Relaxed structures from a DFT study of Co on Ge's site at the 30° Shockley partial in Ge (Fd-3m)

They can include metastable forms and reference structures, such as a clean host or a free molecule. Learned potentials proposed many of the starting structures, and made any amorphous part.

The defect in the dipole's cell (CoGe575, charge -2, net moment 3 μB), relaxed in r2SCAN:
576
Lattice="21.4749 -19.7064 0.976 20.3655 19.7064 -0.8394 0 0 16.0607" pbc="T T T"
Ge 12.514 9.423 -0.336
Ge 28.775 10.249 -0.282
Ge 17.227 6.144 -0.161
Ge 26.504 6.955 -0.19
Ge 26.475 9.406 -0.196
Ge 14.854 10.236 -0.214
Ge 14.878 12.706 -0.192
Ge 17.281 3.685 -0.092
Ge 24.252 3.683 -0.077
Ge 24.196 6.138 -0.132
Ge 19.549 6.957 -0.132
Ge 19.527 9.416 -0.148
Ge 21.848 10.233 -0.144
Ge 21.853 12.692 -0.115
Ge 17.219 13.519 -0.125
Ge 24.169 13.513 -0.143
Ge 24.204 15.971 -0.077
Ge 21.948 2.861 -0.05
Ge 17.276 15.982 -0.049
Ge 19.617 16.811 -0.023
Ge 19.751 -0.418 0.088
Ge 15.2 0.403 0.073
Ge 22.05 0.404 0.065
Ge 12.936 -0.432 0.154
Ge 12.97 -2.904 0.286
Ge 26.895 -2.855 0.266
Ge 29.329 -6.946 0.426
Ge 10.747 -6.307 0.459
Ge 31.664 -6.088 0.531
Ge 10.741 -3.9 0.458
Ge 31.665 -3.595 0.466
Ge 8.409 -7.027 0.584
Ge 6.141 -2.894 0.701
Ge 34.033 -2.821 0.874
Ge 6.202 -0.408 0.876
Ge 3.946 0.429 0.974
Ge 41.287 -0.422 1.107
Ge 39.002 0.42 1.163
Ge 4.231 2.888 1.2
Ge 34.248 -0.365 1.328
Ge 6.601 3.688 1.28
Ge 6.647 6.156 1.367
Ge 34.535 3.752 1.479
Ge 34.57 6.193 1.524
Ge 8.996 6.942 1.579
Ge 11.347 10.271 1.643
Ge 32.207 3.031 1.699
Ge 13.713 6.136 1.747
Ge 29.96 7.014 1.666
Ge 29.937 9.449 1.701
Ge 9.6 -0.655 1.793
Ge 11.435 2.809 1.752
Ge 13.755 3.669 1.832
Ge 27.67 6.153 1.813
Ge 16.042 6.957 1.829
Ge 16.03 9.422 1.807
Ge 25.317 10.225 1.82
Ge 25.314 12.676 1.845
Ge 18.461 2.861 1.94
Ge 25.414 2.869 1.94
Ge 20.774 3.679 1.946
Ge 27.704 3.697 1.867
Ge 20.716 6.136 1.886
Ge 23.03 6.953 1.874
Ge 23.004 9.408 1.861
Ge 18.359 10.237 1.856
Ge 18.374 12.7 1.886
Ge 20.701 13.519 1.902
Ge 30.093 -0.382 2.009
Ge 25.559 0.412 2.019
Ge 20.751 15.978 1.975
Ge 23.075 16.808 1.956
Ge 16.289 -0.422 2.135
Ge 23.259 -0.416 2.063
Ge 11.749 0.382 2.134
Ge 18.589 0.406 2.092
Ge 18.756 -16.813 2.183
Ge 21.081 -15.988 2.168
Ge 21.132 -13.528 2.242
Ge 21.071 -3.691 2.21
Ge 16.422 -2.878 2.225
Ge 23.383 -2.871 2.214
Ge 16.512 -12.697 2.298
Ge 23.459 -12.709 2.261
Ge 16.519 -10.246 2.328
Ge 23.479 -10.247 2.294
Ge 18.83 -9.425 2.29
Ge 25.808 -9.431 2.343
Ge 18.811 -6.969 2.278
Ge 25.8 -6.966 2.323
Ge 14.171 -6.17 2.345
Ge 21.124 -6.148 2.268
Ge 14.129 -3.715 2.292
Ge 28.09 -3.673 2.32
Ge 28.128 -6.14 2.405
Ge 9.582 -3.012 2.432
Ge 30.41 -2.808 2.4
Ge 32.234 0.674 2.354
Ge 30.493 -10.278 2.511
Ge 11.894 -9.468 2.452
Ge 11.88 -7.029 2.479
Ge 32.843 -6.95 2.573
Ge 7.255 -6.218 2.611
Ge 7.276 -3.779 2.654
Ge 35.191 -6.159 2.78
Ge 7.579 0.376 2.8
Ge 35.233 -3.689 2.862
Ge 37.604 -2.892 2.944
Ge 2.829 -0.424 2.975
Ge 0.546 0.418 3.033
Ge 37.886 -0.432 3.165
Ge 35.627 0.403 3.256
Ge 7.803 2.824 3.268
Ge 35.683 2.89 3.434
Ge 10.177 6.081 3.623
Ge 33.425 7.001 3.559
Ge 10.174 3.584 3.685
Ge 31.103 3.887 3.703
Ge 31.082 6.293 3.693
Ge 12.512 6.938 3.727
Ge 12.516 9.423 3.68
Ge 28.787 10.241 3.737
Ge 26.507 6.967 3.825
Ge 26.477 9.418 3.82
Ge 14.853 10.242 3.802
Ge 14.872 12.715 3.828
Ge 14.95 2.852 3.885
Ge 28.869 2.899 3.874
Ge 17.272 3.677 3.925
Ge 24.249 3.683 3.943
Ge 17.219 6.137 3.855
Ge 24.201 6.14 3.882
Ge 19.542 6.955 3.884
Ge 19.526 9.415 3.866
Ge 21.846 10.235 3.87
Ge 21.859 12.694 3.897
Ge 17.213 13.521 3.897
Ge 24.179 13.515 3.87
Ge 24.225 15.975 3.933
Ge 28.913 0.425 3.999
Ge 21.948 2.862 3.968
Ge 17.265 15.983 3.978
Ge 19.604 16.81 3.998
Ge 19.798 -0.415 4.09
Ge 26.646 -0.407 4.083
Ge 15.075 0.4 4.122
Ge 22.096 0.407 4.067
Ge 22.217 -16.815 4.167
Ge 17.624 -15.984 4.217
Ge 24.558 -15.987 4.193
Ge 17.595 -3.699 4.233
Ge 24.564 -3.693 4.247
Ge 19.897 -2.871 4.206
Ge 12.768 -0.458 4.232
Ge 17.662 -13.526 4.286
Ge 24.617 -13.525 4.272
Ge 19.979 -12.706 4.261
Ge 26.957 -12.714 4.34
Ge 19.989 -10.247 4.294
Ge 15.362 -9.429 4.347
Ge 22.309 -9.427 4.298
Ge 15.343 -6.978 4.341
Ge 22.293 -6.968 4.285
Ge 17.648 -6.153 4.287
Ge 24.615 -6.152 4.314
Ge 12.971 -2.906 4.309
Ge 26.879 -2.857 4.287
Ge 13.063 -10.274 4.429
Ge 26.985 -10.243 4.365
Ge 29.335 -6.944 4.44
Ge 29.325 -9.428 4.489
Ge 10.699 -6.177 4.484
Ge 31.674 -6.088 4.54
Ge 10.683 -3.714 4.491
Ge 31.685 -3.594 4.476
Ge 8.403 -7.02 4.603
Ge 6.184 -2.922 4.705
Ge 6.399 -0.456 4.821
Ge 34.077 -2.85 4.874
Ge 4.098 0.41 4.938
Ge 32.31 0.645 4.919
Ge 34.449 -0.416 5.244
Ge 41.226 -0.423 5.165
Ge 38.94 0.415 5.237
Ge 4.257 2.879 5.202
Ge 6.618 3.679 5.274
Ge 6.657 6.15 5.371
Ge 34.582 3.771 5.475
Ge 34.582 6.208 5.546
Ge 32.284 2.994 5.609
Ge 9.002 6.941 5.589
Ge 29.955 7.017 5.744
Ge 29.938 9.453 5.741
Ge 11.347 10.274 5.657
Ge 11.405 2.792 5.783
Ge 13.702 6.123 5.768
Ge 27.662 6.157 5.832
Ge 16.035 6.949 5.845
Ge 16.028 9.415 5.819
Ge 25.312 10.225 5.838
Ge 30.268 -0.355 5.934
Ge 13.738 3.651 5.854
Ge 27.71 3.702 5.883
Ge 20.716 6.137 5.898
Ge 23.029 6.954 5.887
Ge 23.001 9.409 5.874
Ge 18.359 10.232 5.87
Ge 18.379 12.694 5.898
Ge 25.307 12.675 5.867
Ge 20.706 13.517 5.914
Ge 18.461 2.862 5.953
Ge 25.416 2.871 5.96
Ge 20.769 3.681 5.96
Ge 20.76 15.977 5.983
Ge 23.086 16.809 5.962
Ge 16.327 -0.424 6.1
Ge 23.229 -0.416 6.112
Ge 18.616 0.407 6.075
Ge 25.518 0.414 6.089
Ge 18.746 -16.816 6.21
Ge 21.074 -15.986 6.19
Ge 21.068 -3.692 6.228
Ge 16.426 -2.88 6.232
Ge 23.379 -2.871 6.234
Ge 21.129 -13.526 6.263
Ge 16.524 -12.69 6.312
Ge 23.456 -12.703 6.28
Ge 16.521 -10.24 6.345
Ge 23.48 -10.24 6.31
Ge 18.832 -9.422 6.308
Ge 18.81 -6.968 6.298
Ge 25.808 -6.957 6.338
Ge 21.122 -6.148 6.287
Ge 14.135 -3.719 6.313
Ge 28.107 -3.655 6.333
Ge 11.575 0.356 6.257
Ge 11.895 -9.47 6.443
Ge 25.811 -9.424 6.36
Ge 11.884 -7.033 6.442
Ge 14.177 -6.173 6.354
Ge 28.14 -6.128 6.417
Ge 30.441 -2.793 6.404
Ge 30.494 -10.279 6.525
Ge 32.837 -6.945 6.594
Ge 7.245 -6.216 6.633
Ge 9.549 -3 6.582
Ge 7.252 -3.782 6.703
Ge 35.184 -6.156 6.806
Ge 35.223 -3.687 6.901
Ge 2.898 -0.422 6.932
Ge 7.392 0.413 6.925
Ge 37.585 -2.884 6.971
Ge 0.612 0.418 7.004
Ge 37.744 -0.413 7.231
Ge 9.529 -0.647 7.257
Ge 35.444 0.447 7.346
Ge 7.765 2.847 7.303
Ge 35.647 2.916 7.476
Ge 10.167 6.085 7.643
Ge 33.43 7.002 7.585
Ge 10.154 3.59 7.708
Ge 31.173 3.693 7.707
Ge 31.134 6.157 7.702
Ge 12.506 6.939 7.743
Ge 12.514 9.423 7.694
Ge 26.498 6.96 7.847
Ge 26.472 9.411 7.834
Ge 14.855 10.234 7.814
Ge 28.769 10.26 7.75
Ge 14.88 12.703 7.837
Ge 14.966 2.852 7.898
Ge 28.877 2.902 7.888
Ge 17.279 3.685 7.94
Ge 17.226 6.144 7.87
Ge 24.191 6.14 7.897
Ge 19.548 6.958 7.899
Ge 19.526 9.417 7.883
Ge 21.846 10.234 7.888
Ge 21.852 12.694 7.917
Ge 17.219 13.518 7.905
Ge 24.168 13.514 7.889
Ge 29.081 0.453 7.965
Ge 21.942 2.861 7.98
Ge 24.244 3.685 7.958
Ge 17.278 15.98 7.984
Ge 24.204 15.972 7.955
Ge 19.619 16.809 8.007
Ge 19.75 -0.418 8.119
Ge 26.772 -0.403 8.067
Ge 15.201 0.403 8.104
Ge 22.048 0.405 8.098
Ge 22.237 -16.816 8.172
Ge 17.608 -15.988 8.242
Ge 24.574 -15.988 8.194
Ge 19.89 -2.873 8.223
Ge 12.936 -0.432 8.184
Ge 17.654 -13.528 8.31
Ge 24.625 -13.526 8.28
Ge 19.973 -12.707 8.28
Ge 26.965 -12.721 8.349
Ge 19.991 -10.247 8.311
Ge 22.311 -9.425 8.315
Ge 22.299 -6.966 8.3
Ge 17.638 -6.153 8.305
Ge 24.622 -6.146 8.329
Ge 17.587 -3.696 8.25
Ge 24.573 -3.685 8.261
Ge 12.97 -2.903 8.317
Ge 26.895 -2.857 8.303
Ge 13.046 -10.256 8.449
Ge 26.988 -10.248 8.379
Ge 15.356 -9.435 8.366
Ge 15.332 -6.984 8.36
Ge 29.325 -9.429 8.502
Ge 29.33 -6.943 8.458
Ge 10.747 -6.305 8.49
Ge 10.741 -3.898 8.489
Ge 31.671 -3.584 8.504
Ge 8.407 -7.018 8.613
Ge 31.664 -6.082 8.56
Ge 6.141 -2.893 8.733
Ge 34.046 -2.824 8.905
Ge 6.201 -0.407 8.908
Ge 3.945 0.43 9.005
Ge 41.291 -0.424 9.137
Ge 39.007 0.417 9.199
Ge 4.23 2.888 9.231
Ge 6.601 3.688 9.31
Ge 34.258 -0.375 9.361
Ge 6.646 6.156 9.397
Ge 34.554 3.749 9.536
Ge 34.574 6.191 9.578
Ge 8.996 6.941 9.609
Ge 29.962 7.015 9.709
Ge 29.939 9.45 9.723
Ge 11.346 10.273 9.672
Ge 9.599 -0.654 9.824
Ge 11.435 2.809 9.784
Ge 32.24 3.009 9.776
Ge 13.713 6.136 9.778
Ge 27.672 6.152 9.839
Ge 16.029 9.423 9.839
Ge 13.755 3.67 9.864
Ge 27.723 3.698 9.912
Ge 20.717 6.136 9.916
Ge 16.042 6.959 9.86
Ge 23.03 6.954 9.907
Ge 23.004 9.409 9.891
Ge 18.359 10.238 9.887
Ge 25.316 10.226 9.853
Ge 18.373 12.7 9.918
Ge 25.313 12.676 9.876
Ge 20.7 13.519 9.934
Ge 18.462 2.862 9.971
Ge 25.426 2.871 9.962
Ge 20.774 3.679 9.978
Ge 20.75 15.978 10.008
Ge 23.074 16.808 9.987
Ge 23.263 -0.414 10.095
Ge 30.107 -0.374 10.064
Ge 18.589 0.407 10.124
Ge 25.563 0.414 10.06
Ge 18.767 -16.816 10.216
Ge 21.088 -15.987 10.194
Ge 21.073 -3.691 10.24
Ge 23.385 -2.87 10.247
Ge 16.29 -0.422 10.165
Ge 11.749 0.382 10.164
Ge 21.134 -13.528 10.275
Ge 16.514 -12.697 10.337
Ge 23.461 -12.708 10.291
Ge 23.48 -10.246 10.325
Ge 18.831 -9.424 10.322
Ge 18.813 -6.969 10.309
Ge 21.125 -6.148 10.299
Ge 14.13 -3.714 10.322
Ge 16.422 -2.878 10.256
Ge 16.52 -10.246 10.363
Ge 25.809 -9.43 10.374
Ge 25.801 -6.965 10.354
Ge 14.172 -6.169 10.377
Ge 28.129 -6.139 10.437
Ge 28.095 -3.672 10.355
Ge 30.413 -2.804 10.44
Ge 32.262 0.644 10.412
Ge 30.492 -10.278 10.541
Ge 11.894 -9.466 10.49
Ge 11.881 -7.028 10.51
Ge 9.582 -3.011 10.463
Ge 32.839 -6.946 10.605
Ge 7.255 -6.217 10.643
Ge 7.276 -3.778 10.685
Ge 35.191 -6.165 10.808
Ge 7.578 0.376 10.832
Ge 35.236 -3.702 10.893
Ge 37.604 -2.892 10.974
Ge 2.827 -0.425 11.006
Ge 0.543 0.417 11.067
Ge 37.88 -0.433 11.197
Ge 35.627 0.409 11.293
Ge 7.8 2.825 11.3
Ge 35.693 2.897 11.504
Ge 33.416 6.993 11.61
Ge 10.172 3.584 11.716
Ge 10.176 6.081 11.654
Ge 31.082 6.25 11.714
Ge 12.514 9.425 11.711
Ge 31.176 3.849 11.824
Ge 12.511 6.939 11.757
Ge 26.481 9.413 11.848
Ge 14.852 10.244 11.833
Ge 28.792 10.232 11.768
Ge 14.951 2.853 11.916
Ge 28.909 2.908 11.909
Ge 17.22 6.138 11.886
Ge 24.207 6.138 11.911
Ge 19.543 6.955 11.915
Ge 26.515 6.962 11.86
Ge 19.526 9.415 11.897
Ge 21.847 10.234 11.902
Ge 14.869 12.716 11.86
Ge 21.859 12.694 11.929
Ge 17.211 13.521 11.928
Ge 24.179 13.514 11.901
Ge 21.958 2.863 11.995
Ge 17.274 3.677 11.957
Ge 24.263 3.681 11.971
Ge 17.261 15.983 12.01
Ge 24.224 15.974 11.964
Ge 19.601 16.81 12.03
Ge 19.8 -0.414 12.121
Ge 26.666 -0.403 12.118
Ge 22.099 0.407 12.099
Ge 28.929 0.44 12.051
Ge 22.213 -16.816 12.199
Ge 17.628 -15.987 12.243
Ge 24.554 -15.987 12.223
Ge 19.899 -2.871 12.236
Ge 15.076 0.4 12.153
Ge 17.663 -13.53 12.324
Ge 24.615 -13.526 12.303
Ge 19.977 -12.706 12.292
Ge 19.991 -10.247 12.325
Ge 22.31 -9.427 12.329
Ge 22.294 -6.968 12.316
Ge 17.649 -6.153 12.318
Ge 24.615 -6.152 12.345
Ge 17.597 -3.698 12.263
Ge 24.569 -3.692 12.278
Ge 12.972 -2.906 12.339
Ge 26.883 -2.855 12.322
Ge 12.768 -0.458 12.263
Ge 26.956 -12.714 12.37
Ge 26.984 -10.244 12.396
Ge 15.36 -9.429 12.38
Ge 15.344 -6.979 12.371
Ge 13.064 -10.283 12.463
Ge 29.323 -9.429 12.519
Ge 29.334 -6.946 12.472
Ge 10.7 -6.177 12.515
Ge 10.683 -3.714 12.521
Ge 31.686 -3.591 12.519
Ge 8.406 -7.027 12.632
Ge 31.67 -6.084 12.572
Ge 6.184 -2.924 12.738
Ge 34.08 -2.856 12.897
Ge 6.398 -0.457 12.853
Ge 4.096 0.409 12.969
Ge 32.347 0.78 12.977
Ge 41.218 -0.423 13.199
Ge 4.252 2.878 13.233
Ge 34.411 -0.425 13.258
Ge 38.932 0.416 13.27
Ge 6.613 3.679 13.305
Ge 6.655 6.15 13.401
Ge 34.45 3.718 13.483
Co 32.274 2.996 13.641
Ge 34.588 6.158 13.576
Ge 9.001 6.94 13.62
Ge 11.345 10.274 13.688
Ge 11.404 2.792 13.814
Ge 13.702 6.124 13.798
Ge 29.975 6.998 13.776
Ge 29.943 9.434 13.769
Ge 13.738 3.652 13.884
Ge 27.73 3.693 13.919
Ge 20.72 6.137 13.928
Ge 27.677 6.148 13.862
Ge 16.035 6.95 13.876
Ge 23.034 6.951 13.916
Ge 16.027 9.417 13.851
Ge 23.004 9.406 13.905
Ge 18.359 10.232 13.901
Ge 25.317 10.221 13.867
Ge 18.377 12.694 13.928
Ge 25.308 12.671 13.897
Ge 20.705 13.517 13.945
Ge 30.331 -0.337 13.958
Ge 18.467 2.862 13.983
Ge 25.432 2.873 13.988
Ge 20.778 3.68 13.989
Ge 20.758 15.977 14.014
Ge 23.085 16.809 13.992
Ge 16.327 -0.424 14.13
Ge 23.236 -0.415 14.141
Ge 18.617 0.407 14.105
Ge 25.526 0.416 14.118
Ge 18.739 -16.814 14.244
Ge 21.067 -15.988 14.222
Ge 21.125 -13.529 14.294
Ge 16.511 -12.689 14.341
Ge 23.452 -12.706 14.31
Ge 23.477 -10.244 14.341
Ge 18.834 -9.419 14.338
Ge 18.813 -6.965 14.329
Ge 21.125 -6.146 14.317
Ge 14.136 -3.719 14.343
Ge 21.071 -3.69 14.258
Ge 16.427 -2.88 14.262
Ge 23.381 -2.869 14.263
Ge 11.575 0.356 14.287
Ge 16.525 -10.241 14.375
Ge 25.807 -9.428 14.391
Ge 25.805 -6.963 14.368
Ge 14.177 -6.173 14.384
Ge 28.134 -6.133 14.447
Ge 28.111 -3.662 14.363
Ge 30.435 -2.782 14.444
Ge 11.895 -9.473 14.473
Ge 11.886 -7.037 14.472
Ge 30.493 -10.279 14.555
Ge 32.835 -6.946 14.623
Ge 9.549 -3.001 14.612
Ge 7.248 -6.224 14.663
Ge 7.254 -3.787 14.733
Ge 35.18 -6.154 14.84
Ge 35.219 -3.684 14.931
Ge 37.58 -2.879 15.002
Ge 2.895 -0.422 14.963
Ge 0.609 0.417 15.035
Ge 7.392 0.413 14.955
Ge 9.529 -0.648 15.287
Ge 37.724 -0.408 15.264
Ge 7.763 2.847 15.332
Ge 35.422 0.456 15.355
Ge 35.614 2.927 15.462
Ge 31.214 3.643 15.616
Ge 33.412 6.988 15.592
Ge 10.152 3.591 15.738
Ge 10.166 6.085 15.674
Ge 31.127 6.108 15.745
Ge 12.505 6.94 15.774
Ge 14.966 2.852 15.928
Ge 28.909 2.926 15.936
Ge 29.089 0.469 15.964
Ge 26.786 -0.399 16.094
Ge 22.23 -16.816 16.205
Ge 24.569 -15.989 16.227
Ge 17.586 -15.992 16.272
Ge 17.649 -13.532 16.332
Ge 24.622 -13.528 16.31
Ge 19.967 -12.709 16.309
Ge 19.99 -10.249 16.34
Ge 22.31 -9.426 16.345
Ge 22.299 -6.966 16.33
Ge 17.637 -6.153 16.334
Ge 17.587 -3.697 16.28
Ge 24.574 -3.685 16.29
Ge 19.89 -2.873 16.253
Ge 26.963 -12.722 16.38
Ge 26.986 -10.25 16.409
Ge 15.352 -9.438 16.393
Ge 15.332 -6.986 16.389
Ge 24.622 -6.146 16.358
Ge 13.045 -10.27 16.475
Ge 29.323 -9.431 16.533
